Relaxed structures from a DFT study of a free-standing 3.06 nm thick (100) film of Al3Sc (Pm-3m); 15 atomic layers, both faces Al-terminated

They can include metastable forms, forms that only their symmetry keeps from distorting, and reference structures, such as a clean host or a free molecule. Many lattices were held, and may come from another functional.

A film (23 Al and 7 Sc atoms), relaxed in PBEsol:
30
Lattice="4.0866 0 0 0 4.0866 0 0 0 43.6" pbc="T T F"
Al 2.043 0 7.482
Al 0 2.043 7.482
Al 2.043 2.043 9.519
Sc 0 0 9.578
Al 2.043 0 11.589
Al 0 2.043 11.589
Sc 0 0 13.63
Al 2.043 2.043 13.63
Al 2.043 0 15.672
Al 0 2.043 15.672
Sc 0 0 17.72
Al 2.043 2.043 17.718
Al 2.043 0 19.758
Al 0 2.043 19.758
Sc 0 0 21.8
Al 2.043 2.043 21.8
Al 2.043 0 23.842
Al 0 2.043 23.842
Sc 0 0 25.88
Al 2.043 2.043 25.882
Al 2.043 0 27.928
Al 0 2.043 27.928
Sc 0 0 29.97
Al 2.043 2.043 29.97
Al 2.043 0 32.011
Al 0 2.043 32.011
Sc 0 0 34.022
Al 2.043 2.043 34.081
Al 2.043 0 36.118
Al 0 2.043 36.118

A film (23 Al and 7 Sc atoms), relaxed in r2SCAN:
30
Lattice="4.0866 0 0 0 4.0866 0 0 0 43.6" pbc="T T F"
Al 2.043 0 7.459
Al 0 2.043 7.459
Al 2.043 2.043 9.494
Sc 0 0 9.555
Al 2.043 0 11.583
Al 0 2.043 11.583
Sc 0 0 13.633
Al 2.043 2.043 13.631
Al 2.043 0 15.679
Al 0 2.043 15.679
Sc 0 0 17.725
Al 2.043 2.043 17.723
Al 2.043 0 19.762
Al 0 2.043 19.762
Sc 0 0 21.8
Al 2.043 2.043 21.8
Al 2.043 0 23.838
Al 0 2.043 23.838
Sc 0 0 25.875
Al 2.043 2.043 25.877
Al 2.043 0 27.921
Al 0 2.043 27.921
Sc 0 0 29.967
Al 2.043 2.043 29.969
Al 2.043 0 32.017
Al 0 2.043 32.017
Sc 0 0 34.045
Al 2.043 2.043 34.106
Al 2.043 0 36.141
Al 0 2.043 36.141
